Relaxed point defects in ZnGeF6 (R-3)

Each is one defect in a periodic cell, named by the atoms that it adds and removes. Nearby atoms may have rearranged, and its site needn't be the most stable one. Unless it was free, the lattice is the bulk crystal's, which may come from another functional.

One Ge vacancy (F48Ge7Zn8, charge -4), relaxed in r2SCAN:
63
Lattice="-4.9617 -8.594 0 -9.9235 0 0 -4.9617 -2.8647 -8.8538" pbc="T T T"
Zn -4.96 -2.863 -8.798
F -9.263 -9.885 -7.763
F -11.274 -8.336 -7.779
F -6.994 -5.593 -7.79
F -13.856 -4.215 -7.758
F -11.505 -3.258 -7.788
F -6.647 -3.079 -7.759
F -14.455 -9.995 -7.708
F -16.323 -8.23 -7.689
F -13.861 -7.498 -7.674
F -8.976 -7.306 -7.49
F -11.765 -5.761 -7.493
F -9.028 -4.113 -7.512
Ge -14.88 -8.591 -6.64
Ge -9.922 -8.595 -6.638
Ge -12.403 -4.293 -6.641
Ge -7.447 -4.295 -6.645
F -10.865 -9.887 -5.787
F -5.863 -4.482 -5.786
F -13.04 -2.828 -5.786
F -15.897 -9.683 -5.605
F -13.435 -8.952 -5.588
F -15.303 -7.186 -5.57
F -8.571 -8.855 -5.496
F -10.582 -7.306 -5.514
F -8.245 -5.512 -5.531
F -13.303 -5.33 -5.496
F -10.951 -4.374 -5.523
F -7.902 -2.998 -5.503
Zn -9.927 -5.728 -4.484
Zn -4.974 -4.964 -3.96
Zn -6.8 -1.792 -3.977
Zn -3.139 -1.814 -3.955
F -12.076 -8.428 -3.439
F -6.51 -6.22 -3.43
F -3.618 -3.717 -3.378
F -6.379 -3.586 -3.38
F -11.199 -2.512 -3.429
F -4.898 -1.256 -3.366
F -8.948 -6.924 -3.196
F -11.453 -5.971 -3.196
F -9.371 -4.277 -3.204
F -7.159 -8.694 -3.121
F -13.88 -6.622 -3.102
F -8.732 -1.844 -3.107
Ge -12.405 -7.159 -2.212
Ge -7.442 -7.159 -2.215
Ge -9.924 -2.864 -2.214
F -10.928 -7.695 -1.323
F -7.726 -5.627 -1.308
F -11.115 -3.883 -1.321
F -13.356 -8.347 -1.229
F -5.937 -7.396 -1.234
F -10.476 -1.449 -1.225
F -3.537 -2.14 -1.069
F -6.312 -2.011 -1.053
F -8.375 -8.099 -1.002
F -12.734 -5.89 -0.985
F -5.029 -4.461 -1.049
F -8.65 -3.216 -0.998
Zn -6.792 -3.917 -0.461
Zn -3.127 -3.933 -0.452
Zn -4.946 -0.77 -0.495

One interstitial F atom (F49Ge8Zn8, charge +1), loosely relaxed in r2SCAN:
65
Lattice="-4.9617 -8.594 0 -9.9235 0 0 -4.9617 -2.8647 -8.8538" pbc="T T T"
F -16.233 -8.431 -7.844
F -17.591 -9.413 -7.715
F -11.384 -8.507 -7.705
F -14.045 -7.433 -7.678
F -9.123 -7.385 -7.65
F -11.8 -5.699 -7.667
F -6.853 -5.679 -7.688
F -13.886 -4.196 -7.699
F -8.916 -4.183 -7.703
F -11.543 -3.166 -7.708
F -6.582 -3.112 -7.682
F -14.243 -9.97 -7.636
F -9.292 -10.02 -7.61
Ge -14.764 -8.64 -6.551
Ge -12.415 -4.332 -6.637
Ge -7.46 -4.317 -6.637
Ge -10.016 -8.504 -6.548
F -15.776 -9.794 -5.629
F -10.811 -9.815 -5.611
F -15.505 -7.3 -5.616
F -10.686 -7.196 -5.553
F -13.278 -5.529 -5.593
F -8.318 -5.523 -5.593
F -5.984 -4.459 -5.602
F -10.945 -4.432 -5.589
F -13.039 -2.954 -5.629
F -8.075 -2.965 -5.599
F -13.325 -8.727 -5.521
F -8.56 -8.668 -5.508
Zn -9.936 -5.703 -4.39
Zn -4.977 -5.73 -4.407
Zn -2.538 -1.451 -4.402
Zn -7.442 -1.493 -4.348
F -6.843 -8.514 -3.27
F -13.9 -7.06 -3.273
F -11.582 -5.946 -3.255
F -4.338 -4.187 -3.257
F -11.415 -2.78 -3.316
F -4.238 -1.632 -3.331
F -11.794 -8.515 -3.229
F -8.937 -7.027 -3.237
F -6.601 -5.962 -3.239
F -9.272 -4.208 -3.238
F -6.517 -2.842 -3.244
F -9.122 -1.651 -3.243
Ge -12.432 -7.153 -2.216
Ge -7.455 -7.178 -2.206
Ge -9.969 -2.889 -2.226
Ge -5.014 -2.852 -2.241
F -8.309 -8.396 -1.172
F -5.979 -7.329 -1.154
F -13.085 -5.767 -1.225
F -10.836 -4.101 -1.192
F -3.51 -2.842 -1.229
F -10.67 -1.569 -1.206
F -5.678 -1.521 -1.212
F -13.288 -8.342 -1.141
F -10.976 -7.274 -1.14
F -8.069 -5.843 -1.139
F -5.764 -4.079 -1.137
F -8.526 -2.979 -1.129
Zn -2.62 -4.174 -0.117
Zn -9.972 -0.122 -0.062
Zn -7.446 -4.288 -0.045
Zn -4.98 -0.031 -0.03

One interstitial F atom (F49Ge8Zn8, charge -1), loosely relaxed in r2SCAN:
65
Lattice="-4.9617 -8.594 0 -9.9235 0 0 -4.9617 -2.8647 -8.8538" pbc="T T T"
Zn -9.92 -11.424 -8.835
F -9.122 -7.39 -7.763
F -6.806 -5.626 -7.768
F -8.877 -4.094 -7.797
F -14.28 -9.901 -7.711
F -9.281 -9.904 -7.657
F -16.389 -8.431 -7.699
F -11.435 -8.444 -7.675
F -14.062 -7.35 -7.694
F -11.805 -5.648 -7.698
F -13.829 -4.113 -7.699
F -11.485 -3.109 -7.682
F -6.523 -3.094 -7.561
Ge -14.905 -8.577 -6.66
Ge -7.477 -4.327 -6.677
Ge -9.951 -8.56 -6.65
Ge -12.365 -4.289 -6.623
F -8.483 -5.584 -5.908
F -15.758 -9.786 -5.615
F -10.776 -9.785 -5.59
F -13.414 -8.749 -5.638
F -8.456 -8.639 -5.618
F -15.519 -7.252 -5.6
F -10.565 -7.237 -5.595
F -13.324 -5.459 -5.62
F -10.945 -4.505 -5.562
F -8.097 -3.009 -5.58
F -12.987 -2.912 -5.608
F -6.087 -4.557 -5.537
Zn -7.489 -9.936 -4.433
Zn -4.973 -5.744 -4.365
Zn -7.471 -1.438 -4.432
Zn -9.691 -5.882 -4.289
F -7.754 -5.796 -3.634
F -13.651 -7.128 -3.504
F -9.476 -4.048 -3.394
F -6.809 -8.397 -3.319
F -11.447 -5.965 -3.253
F -4.292 -4.114 -3.309
F -6.462 -2.757 -3.285
F -4.168 -1.597 -3.289
F -11.69 -8.581 -3.197
F -11.504 -2.587 -3.193
F -9.119 -1.558 -3.25
F -9.184 -7.424 -3.051
F -5.819 -6.169 -2.685
Ge -12.363 -7.169 -2.267
Ge -7.464 -7.065 -2.274
Ge -9.981 -2.8 -2.232
Ge -4.976 -2.831 -2.241
F -13.074 -5.793 -1.299
F -8.26 -8.4 -1.177
F -13.303 -8.324 -1.227
F -10.797 -4.061 -1.207
F -5.814 -4.021 -1.165
F -8.469 -3.005 -1.244
F -3.506 -2.946 -1.184
F -5.631 -1.505 -1.197
F -11.01 -7.234 -1.072
F -8.142 -5.803 -1.148
F -10.549 -1.518 -1.11
F -6.213 -7.402 -0.88
Zn -9.88 -8.553 -0.097
Zn -2.516 -4.303 -0.061
Zn -7.463 -4.286 -0.031

One interstitial Zn atom (F48Ge8Zn9, charge +2), relaxed in r2SCAN:
65
Lattice="-4.9617 -8.594 0 -9.9235 0 0 -4.9617 -2.8647 -8.8538" pbc="T T T"
Zn -14.941 -11.433 -8.841
Zn -17.394 -7.241 -8.835
Zn -12.414 -7.182 -8.794
Zn -14.835 -2.864 -8.84
F -11.747 -5.609 -7.751
F -9.247 -9.967 -7.678
F -14.238 -9.942 -7.665
F -16.408 -8.529 -7.679
F -11.391 -8.547 -7.75
F -14.105 -7.381 -7.741
F -9.108 -7.38 -7.659
F -6.83 -5.685 -7.651
F -13.898 -4.213 -7.663
F -8.951 -4.168 -7.653
F -6.58 -3.094 -7.656
F -11.587 -3.043 -7.682
Ge -14.919 -8.593 -6.666
Ge -9.941 -8.646 -6.667
Ge -12.386 -4.302 -6.67
Ge -7.454 -4.315 -6.709
F -10.799 -9.865 -5.623
F -15.701 -9.804 -5.572
F -8.507 -8.718 -5.567
F -13.42 -8.617 -5.634
F -10.676 -7.336 -5.64
F -15.548 -7.24 -5.623
F -13.155 -5.594 -5.642
F -10.899 -4.439 -5.628
F -13.038 -3.026 -5.567
F -8.308 -5.437 -5.479
F -6.056 -4.49 -5.476
F -8.002 -3.017 -5.476
Zn -17.377 -10.044 -4.485
Zn -12.424 -9.81 -4.466
Zn -14.683 -5.858 -4.469
Zn -10.141 -5.876 -4.474
Zn -7.459 -4.314 -3.808
F -6.83 -8.519 -3.272
F -8.882 -6.984 -3.291
F -6.546 -5.965 -3.28
F -9.343 -4.274 -3.28
F -4.419 -4.216 -3.288
F -11.408 -2.75 -3.266
F -6.475 -2.707 -3.277
F -9.054 -1.74 -3.284
F -4.119 -1.675 -3.265
F -11.699 -8.466 -3.226
F -13.889 -7.154 -3.221
F -11.663 -5.914 -3.227
Ge -12.414 -7.179 -2.156
Ge -7.463 -7.245 -2.183
Ge -4.907 -2.861 -2.179
Ge -9.988 -2.842 -2.179
F -8.032 -5.805 -1.251
F -8.453 -3.073 -1.25
F -8.334 -8.416 -1.154
F -5.977 -7.329 -1.177
F -10.802 -4.087 -1.172
F -5.87 -4.072 -1.246
F -5.582 -1.533 -1.175
F -13.195 -8.451 -1.144
F -10.922 -7.224 -1.147
F -13.122 -5.868 -1.141
F -3.46 -3.027 -1.145
F -10.564 -1.505 -1.144

One interstitial Zn atom (F48Ge8Zn9, charge +1, atomic moments summing to 0.9 μB), loosely relaxed in r2SCAN:
65
Lattice="-4.9617 -8.594 0 -9.9235 0 0 -4.9617 -2.8647 -8.8538" pbc="T T T"
Zn -17.385 -7.247 -8.851
Zn -19.795 -11.453 -8.848
Zn -12.416 -7.182 -8.789
F -6.733 -5.735 -7.804
F -9.044 -4.227 -7.801
F -6.585 -2.976 -7.802
F -14.246 -9.949 -7.657
F -9.224 -9.949 -7.682
F -16.41 -8.561 -7.683
F -11.388 -8.549 -7.74
F -14.114 -7.387 -7.739
F -9.1 -7.382 -7.652
F -11.745 -5.609 -7.738
F -13.898 -4.211 -7.652
F -11.611 -3.033 -7.685
Ge -7.452 -4.314 -6.871
Ge -14.925 -8.598 -6.659
Ge -9.934 -8.645 -6.658
Ge -12.387 -4.298 -6.659
F -10.778 -9.867 -5.617
F -15.704 -9.81 -5.56
F -8.496 -8.717 -5.557
F -13.426 -8.593 -5.63
F -15.567 -7.255 -5.621
F -10.686 -7.347 -5.63
F -13.136 -5.597 -5.63
F -10.904 -4.415 -5.62
F -13.042 -3.015 -5.561
F -8.373 -5.544 -5.379
F -5.924 -4.492 -5.375
F -8.062 -2.901 -5.378
Zn -12.44 -9.831 -4.471
Zn -10.106 -5.872 -4.473
Zn -14.705 -5.836 -4.473
Zn -12.413 -1.451 -4.456
Zn -7.454 -4.312 -4.014
F -6.838 -8.506 -3.271
F -11.393 -2.75 -3.267
F -4.127 -1.693 -3.269
F -11.713 -8.476 -3.239
F -13.887 -7.139 -3.24
F -8.932 -7.026 -3.216
F -11.645 -5.924 -3.241
F -6.586 -5.949 -3.241
F -9.305 -4.249 -3.241
F -4.366 -4.242 -3.214
F -6.471 -2.745 -3.239
F -9.064 -1.68 -3.218
Ge -12.414 -7.18 -2.177
Ge -7.467 -7.229 -2.17
Ge -4.924 -2.874 -2.17
Ge -9.969 -2.846 -2.169
F -13.201 -8.441 -1.154
F -5.95 -7.307 -1.209
F -10.929 -7.233 -1.156
F -13.112 -5.869 -1.154
F -8.052 -5.831 -1.18
F -10.793 -4.12 -1.204
F -5.846 -4.076 -1.18
F -8.463 -3.042 -1.181
F -5.615 -1.522 -1.208
F -8.312 -8.428 -1.146
F -3.468 -3.008 -1.139
F -10.58 -1.517 -1.139
Zn -9.985 -8.573 -0.001

One interstitial Ge atom (F48Ge9Zn8, charge +4), loosely relaxed in r2SCAN:
65
Lattice="-4.9617 -8.594 0 -9.9235 0 0 -4.9617 -2.8647 -8.8538" pbc="T T T"
Zn -9.89 -11.412 -8.826
Zn -17.342 -7.216 -8.826
Zn -9.984 -2.86 -8.826
F -11.326 -8.624 -7.751
F -11.678 -5.499 -7.75
F -9.116 -9.99 -7.687
F -14.264 -9.896 -7.722
F -16.498 -8.595 -7.686
F -14.213 -7.358 -7.746
F -9.103 -7.403 -7.714
F -6.826 -5.659 -7.69
F -13.847 -4.185 -7.717
F -8.932 -4.149 -7.689
F -6.574 -3.085 -7.693
F -11.601 -2.903 -7.685
Zn -12.406 -7.164 -7.023
Ge -9.834 -8.695 -6.698
Ge -15.016 -8.621 -6.698
Ge -7.443 -4.297 -6.674
Ge -12.364 -4.173 -6.697
F -13.388 -8.562 -5.741
F -10.702 -7.316 -5.742
F -13.123 -5.612 -5.737
F -15.648 -9.855 -5.559
F -10.703 -9.859 -5.609
F -8.454 -8.631 -5.555
F -15.59 -7.291 -5.603
F -8.309 -5.487 -5.579
F -5.98 -4.449 -5.577
F -10.922 -4.341 -5.606
F -13.112 -3.011 -5.554
F -8.043 -2.956 -5.575
Zn -17.365 -10.03 -4.562
Zn -12.443 -9.941 -4.6
Zn -9.979 -5.807 -4.599
Zn -14.794 -5.738 -4.599
F -11.841 -8.54 -3.351
F -6.775 -8.488 -3.355
F -11.405 -2.78 -3.354
F -13.88 -6.958 -3.348
F -11.491 -5.988 -3.349
F -4.146 -1.621 -3.35
F -8.885 -6.99 -3.241
F -6.736 -5.668 -3.171
F -8.983 -4.225 -3.17
F -4.392 -4.198 -3.24
F -6.611 -2.998 -3.168
F -9.055 -1.698 -3.24
Ge -12.404 -7.162 -2.279
Ge -7.488 -7.348 -2.215
Ge -7.443 -4.299 -2.157
Ge -4.781 -2.81 -2.213
Ge -10.061 -2.733 -2.214
F -13.313 -8.347 -1.26
F -10.922 -7.357 -1.261
F -12.977 -5.784 -1.259
F -8.323 -8.462 -1.151
F -6.021 -7.242 -1.242
F -8.048 -5.707 -1.199
F -10.705 -4.058 -1.245
F -5.92 -4.116 -1.198
F -8.363 -3.07 -1.201
F -5.608 -1.593 -1.242
F -3.4 -2.98 -1.148
F -10.608 -1.454 -1.149

One interstitial Ge atom (F48Ge9Zn8, charge +2), loosely relaxed in r2SCAN:
65
Lattice="-4.9617 -8.594 0 -9.9235 0 0 -4.9617 -2.8647 -8.8538" pbc="T T T"
Zn -14.903 -11.402 -8.773
Zn -7.479 -7.205 -8.769
Zn -14.832 -2.877 -8.769
Zn -12.404 -7.16 -8.687
F -11.395 -8.564 -7.758
F -14.122 -7.327 -7.751
F -11.692 -5.586 -7.757
F -14.193 -9.867 -7.698
F -9.218 -9.941 -7.67
F -16.404 -8.534 -7.672
F -9.16 -7.358 -7.688
F -13.856 -4.255 -7.689
F -11.593 -3.013 -7.674
F -6.863 -5.668 -7.58
F -8.922 -4.11 -7.579
F -6.546 -3.109 -7.578
Ge -14.91 -8.565 -6.668
Ge -9.937 -8.631 -6.665
Ge -12.365 -4.29 -6.666
Ge -7.444 -4.297 -6.574
F -13.401 -8.573 -5.654
F -10.687 -7.32 -5.653
F -13.125 -5.595 -5.652
F -15.659 -9.819 -5.595
F -10.769 -9.839 -5.619
F -8.479 -8.659 -5.59
F -15.546 -7.243 -5.621
F -10.901 -4.406 -5.621
F -13.071 -3.016 -5.589
F -8.322 -5.451 -5.443
F -6.001 -4.481 -5.446
F -8.004 -2.959 -5.442
Zn -17.365 -10.028 -4.569
Zn -12.454 -9.81 -4.493
Zn -10.087 -5.879 -4.494
Zn -14.676 -5.799 -4.5
F -8.808 -7.031 -3.267
F -6.399 -6.186 -3.286
F -9.599 -4.261 -3.279
F -4.402 -4.112 -3.267
F -6.34 -2.446 -3.276
F -9.123 -1.751 -3.258
F -6.756 -8.657 -3.223
F -11.737 -8.461 -3.231
F -13.867 -7.09 -3.231
F -11.615 -5.933 -3.234
F -11.557 -2.713 -3.221
F -4.016 -1.526 -3.223
Ge -7.444 -4.299 -3.103
Ge -7.379 -7.345 -2.199
Ge -12.406 -7.161 -2.151
Ge -10.111 -2.832 -2.194
Ge -4.84 -2.719 -2.195
F -7.894 -5.748 -1.354
F -5.964 -3.967 -1.352
F -8.47 -3.188 -1.35
F -13.222 -8.414 -1.138
F -8.295 -8.39 -1.097
F -5.955 -7.367 -1.113
F -10.912 -7.239 -1.139
F -13.086 -5.829 -1.138
F -10.845 -4.055 -1.111
F -3.48 -2.993 -1.09
F -10.556 -1.52 -1.086
F -5.533 -1.474 -1.11

One interstitial Ge atom (F48Ge9Zn8, charge +3, atomic moments summing to 0.9 μB), loosely relaxed in r2SCAN:
65
Lattice="-4.9617 -8.594 0 -9.9235 0 0 -4.9617 -2.8647 -8.8538" pbc="T T T"
Zn -19.827 -11.453 -8.848
Zn -14.902 -11.447 -8.843
Zn -17.372 -7.183 -8.844
F -9.147 -9.997 -7.7
F -14.254 -9.902 -7.726
F -16.487 -8.566 -7.699
F -11.328 -8.591 -7.748
F -14.181 -7.374 -7.744
F -9.103 -7.393 -7.718
F -6.834 -5.658 -7.663
F -11.705 -5.514 -7.747
F -13.856 -4.189 -7.722
F -8.929 -4.145 -7.661
F -6.57 -3.093 -7.666
F -11.583 -2.925 -7.699
Zn -12.403 -7.16 -6.948
Ge -9.834 -8.687 -6.705
Ge -15.009 -8.626 -6.706
Ge -12.372 -4.175 -6.703
Ge -7.444 -4.298 -6.642
F -13.379 -8.598 -5.733
F -10.674 -7.292 -5.731
F -13.159 -5.599 -5.726
F -15.666 -9.871 -5.595
F -10.708 -9.829 -5.61
F -8.432 -8.637 -5.59
F -15.559 -7.302 -5.604
F -8.313 -5.488 -5.557
F -5.979 -4.452 -5.555
F -10.947 -4.362 -5.606
F -13.117 -2.988 -5.588
F -8.042 -2.953 -5.552
Zn -17.366 -10.028 -4.555
Zn -12.426 -9.955 -4.527
Zn -9.974 -5.788 -4.524
Zn -14.815 -5.744 -4.524
F -6.738 -8.565 -3.332
F -11.807 -8.51 -3.331
F -8.863 -7.051 -3.28
F -13.873 -7.004 -3.327
F -11.536 -5.975 -3.331
F -4.352 -4.148 -3.281
F -11.493 -2.773 -3.33
F -9.116 -1.69 -3.279
F -4.099 -1.548 -3.326
F -6.585 -5.95 -3.234
F -9.306 -4.217 -3.231
F -6.443 -2.723 -3.23
Ge -7.432 -7.353 -2.24
Ge -12.405 -7.164 -2.249
Ge -7.442 -4.297 -2.239
Ge -10.094 -2.778 -2.242
Ge -4.802 -2.759 -2.24
F -8.287 -8.468 -1.168
F -13.273 -8.378 -1.232
F -10.917 -7.315 -1.234
F -5.98 -7.318 -1.205
F -13.018 -5.802 -1.231
F -8.012 -5.807 -1.239
F -10.792 -4.051 -1.205
F -5.852 -4.034 -1.238
F -8.466 -3.05 -1.24
F -3.409 -2.946 -1.17
F -10.631 -1.48 -1.171
F -5.558 -1.523 -1.201

F in place of one Zn atom (F49Ge8Zn7, charge +1, atomic moments summing to 1.9 μB), loosely relaxed in r2SCAN:
64
Lattice="-4.9617 -8.594 0 -9.9235 0 0 -4.9617 -2.8647 -8.8538" pbc="T T T"
F -5.691 -3.014 -8.459
F -14.25 -9.937 -7.695
F -11.334 -8.455 -7.707
F -16.352 -8.436 -7.691
F -14.006 -7.387 -7.686
F -11.714 -5.701 -7.657
F -6.807 -5.533 -7.719
F -13.807 -4.351 -7.685
F -8.883 -4.167 -7.657
F -11.513 -3.138 -7.691
F -9.159 -9.83 -7.61
F -9.021 -7.281 -7.622
F -6.715 -2.69 -7.542
Ge -14.876 -8.593 -6.65
Ge -9.883 -8.544 -6.624
Ge -12.372 -4.332 -6.634
Ge -7.554 -4.469 -6.501
F -15.736 -9.803 -5.614
F -10.762 -9.796 -5.593
F -13.397 -8.746 -5.601
F -10.609 -7.256 -5.578
F -15.494 -7.244 -5.61
F -10.893 -4.453 -5.589
F -5.995 -4.435 -5.628
F -13.02 -2.96 -5.628
F -8.047 -2.992 -5.612
F -8.465 -8.645 -5.491
F -8.361 -5.666 -5.505
F -13.196 -5.529 -5.527
Zn -12.363 -9.981 -4.403
Zn -14.854 -5.757 -4.41
Zn -12.394 -1.439 -4.442
Zn -10.062 -5.794 -4.323
F -6.678 -5.93 -3.383
F -11.367 -2.821 -3.378
F -11.772 -8.46 -3.263
F -6.84 -8.499 -3.271
F -9.281 -4.262 -3.28
F -4.342 -4.21 -3.277
F -6.428 -2.728 -3.276
F -9.031 -1.703 -3.339
F -4.095 -1.659 -3.266
F -13.943 -7.085 -3.231
F -8.983 -7.075 -3.21
F -11.671 -5.935 -3.183
Ge -9.915 -2.899 -2.266
Ge -7.456 -7.132 -2.243
Ge -4.949 -2.867 -2.223
Ge -12.482 -7.199 -2.145
F -10.6 -1.525 -1.389
F -5.928 -7.088 -1.317
F -13.283 -8.44 -1.166
F -8.096 -5.772 -1.211
F -10.772 -4.099 -1.189
F -5.806 -4.077 -1.185
F -8.457 -3.006 -1.197
F -3.475 -3 -1.176
F -5.568 -1.524 -1.174
F -8.226 -8.328 -1.106
F -10.973 -7.283 -1.135
F -13.103 -5.844 -1.113
Zn -9.925 -8.581 -0.03
Zn -12.39 -4.31 -0.034
Zn -7.434 -4.294 -0.017

F in place of one Zn atom (F49Ge8Zn7, charge -1), loosely relaxed in r2SCAN:
64
Lattice="-4.9617 -8.594 0 -9.9235 0 0 -4.9617 -2.8647 -8.8538" pbc="T T T"
Zn -14.909 -11.423 -8.847
Zn -12.383 -7.165 -8.834
Zn -7.495 -7.191 -8.824
F -14.227 -9.919 -7.663
F -9.181 -9.877 -7.686
F -16.342 -8.463 -7.682
F -11.406 -8.498 -7.689
F -14.037 -7.36 -7.674
F -9.114 -7.298 -7.66
F -8.918 -4.176 -7.659
F -11.745 -5.679 -7.648
F -6.863 -5.677 -7.602
F -13.865 -4.253 -7.61
F -11.505 -3.105 -7.63
F -6.657 -3.023 -7.55
Ge -9.89 -8.645 -6.69
Ge -14.869 -8.58 -6.63
Ge -7.502 -4.364 -6.551
Ge -12.433 -4.314 -6.629
F -10.718 -9.871 -5.61
F -15.709 -9.794 -5.584
F -13.391 -8.7 -5.587
F -8.451 -8.652 -5.552
F -15.511 -7.252 -5.585
F -10.601 -7.344 -5.61
F -10.94 -4.466 -5.578
F -8.065 -2.961 -5.562
F -13.219 -5.533 -5.497
F -8.367 -5.549 -5.53
F -6.007 -4.453 -5.55
F -12.994 -2.961 -5.537
Zn -12.306 -9.971 -4.444
Zn -7.447 -9.985 -4.44
Zn -10.046 -5.847 -4.422
Zn -14.869 -5.748 -4.371
F -6.681 -5.883 -3.358
F -9.017 -1.774 -3.419
F -11.714 -8.456 -3.29
F -6.857 -8.456 -3.271
F -11.383 -2.74 -3.274
F -13.885 -7.071 -3.234
F -8.947 -7.035 -3.233
F -11.614 -5.94 -3.203
F -9.351 -4.308 -3.245
F -4.318 -4.185 -3.239
F -6.415 -2.726 -3.248
F -4.103 -1.628 -3.234
Ge -9.874 -2.894 -2.284
Ge -7.441 -7.09 -2.202
Ge -4.945 -2.847 -2.196
Ge -12.426 -7.2 -2.147
F -10.315 -1.241 -1.563
F -10.882 -7.218 -1.159
F -5.994 -7.077 -1.237
F -13.041 -5.795 -1.158
F -8.151 -5.723 -1.203
F -5.79 -4.062 -1.159
F -8.427 -2.989 -1.221
F -5.58 -1.514 -1.151
F -13.125 -8.434 -1.148
F -8.308 -8.302 -1.139
F -10.79 -3.866 -1.079
F -3.469 -2.959 -1.149
F -1.066 -0.799 -0.102

F in place of one Zn atom (F49Ge8Zn7, charge -3), loosely relaxed in r2SCAN:
64
Lattice="-4.9617 -8.594 0 -9.9235 0 0 -4.9617 -2.8647 -8.8538" pbc="T T T"
Zn -12.321 -7.239 -8.852
Zn -17.341 -7.164 -8.846
F -14.21 -9.94 -7.657
F -11.343 -8.52 -7.655
F -13.986 -7.422 -7.684
F -8.94 -4.135 -7.711
F -9.177 -9.964 -7.607
F -16.319 -8.474 -7.643
F -9.01 -7.407 -7.642
F -6.846 -5.649 -7.631
F -13.861 -4.279 -7.605
F -11.486 -3.226 -7.576
F -11.802 -5.79 -7.526
F -6.644 -3.019 -7.507
Ge -9.847 -8.696 -6.632
Ge -14.829 -8.61 -6.61
Ge -12.478 -4.391 -6.559
Ge -7.474 -4.258 -6.625
F -8.495 -5.459 -5.725
F -15.671 -9.839 -5.578
F -13.338 -8.772 -5.587
F -15.409 -7.28 -5.582
F -10.497 -7.349 -5.58
F -10.729 -9.857 -5.522
F -8.4 -8.724 -5.509
F -11.031 -4.572 -5.462
F -6.088 -4.494 -5.459
F -13.015 -2.965 -5.534
F -8.145 -2.989 -5.458
F -13.389 -5.502 -5.421
Zn -12.369 -1.494 -4.391
Zn -7.401 -1.475 -4.36
Zn -9.856 -5.888 -4.308
Zn -5.159 -5.751 -4.166
F -7.168 -6.465 -3.955
F -13.825 -7.154 -3.319
F -11.362 -2.856 -3.271
F -6.808 -8.69 -3.191
F -11.714 -8.548 -3.227
F -11.573 -6.029 -3.214
F -9.276 -4.259 -3.22
F -4.225 -4.079 -3.218
F -6.406 -2.804 -3.165
F -9.047 -1.718 -3.218
F -4.135 -1.582 -3.243
F -9.1 -7.142 -3.001
F -5.856 -5.743 -2.33
Ge -7.301 -7.169 -2.221
Ge -4.893 -2.799 -2.151
Ge -12.449 -7.23 -2.149
Ge -9.914 -2.923 -2.149
F -8.346 -8.365 -1.153
F -13.058 -5.791 -1.189
F -8.033 -5.829 -1.171
F -10.739 -4.237 -1.153
F -8.387 -3.1 -1.162
F -5.596 -1.431 -1.197
F -13.202 -8.43 -1.145
F -6.077 -7.668 -1.078
F -10.974 -7.23 -1.062
F -3.381 -2.882 -1.144
F -10.577 -1.714 -1.103
F -5.643 -3.844 -0.892
Zn -9.922 -8.55 -0.005

F in place of one Zn atom (F49Ge8Zn7, charge +2, atomic moments summing to 0.9 μB), loosely relaxed in r2SCAN:
64
Lattice="-4.9617 -8.594 0 -9.9235 0 0 -4.9617 -2.8647 -8.8538" pbc="T T T"
F -5.642 -3.083 -8.414
F -14.265 -9.956 -7.689
F -11.337 -8.463 -7.714
F -16.35 -8.427 -7.683
F -13.997 -7.398 -7.693
F -6.815 -5.543 -7.715
F -13.779 -4.381 -7.696
F -8.881 -4.171 -7.66
F -11.501 -3.147 -7.707
F -9.175 -9.835 -7.626
F -9.027 -7.292 -7.634
F -11.716 -5.716 -7.643
F -6.695 -2.715 -7.547
Ge -14.873 -8.589 -6.651
Ge -9.894 -8.537 -6.622
Ge -12.354 -4.334 -6.621
Ge -7.559 -4.478 -6.496
F -15.743 -9.788 -5.603
F -10.764 -9.812 -5.609
F -13.393 -8.753 -5.608
F -10.625 -7.259 -5.572
F -15.475 -7.229 -5.606
F -10.881 -4.445 -5.586
F -5.994 -4.444 -5.631
F -8.043 -2.994 -5.615
F -12.997 -2.946 -5.641
F -8.475 -8.644 -5.503
F -8.377 -5.672 -5.505
F -13.199 -5.516 -5.508
Zn -17.362 -10.024 -4.453
Zn -12.357 -9.989 -4.417
Zn -14.859 -5.751 -4.411
Zn -10.071 -5.791 -4.327
F -6.689 -5.937 -3.409
F -11.372 -2.792 -3.352
F -6.859 -8.503 -3.271
F -11.785 -8.449 -3.281
F -9.287 -4.266 -3.266
F -4.355 -4.226 -3.273
F -6.424 -2.715 -3.273
F -9.021 -1.707 -3.348
F -4.085 -1.668 -3.284
F -13.963 -7.077 -3.194
F -9.006 -7.074 -3.203
F -11.675 -5.92 -3.178
Ge -7.476 -7.122 -2.261
Ge -9.906 -2.893 -2.267
Ge -4.945 -2.863 -2.225
Ge -12.474 -7.194 -2.149
F -10.603 -1.482 -1.421
F -5.943 -7.122 -1.338
F -13.269 -8.454 -1.162
F -8.089 -5.759 -1.217
F -10.775 -4.066 -1.177
F -5.821 -4.051 -1.178
F -8.468 -2.978 -1.176
F -3.473 -3.002 -1.186
F -5.544 -1.492 -1.188
F -8.234 -8.309 -1.09
F -10.97 -7.296 -1.136
F -13.091 -5.858 -1.087
Zn -9.917 -8.588 -0.018
Zn -12.39 -4.301 -0.029
Zn -7.431 -4.294 -0.013
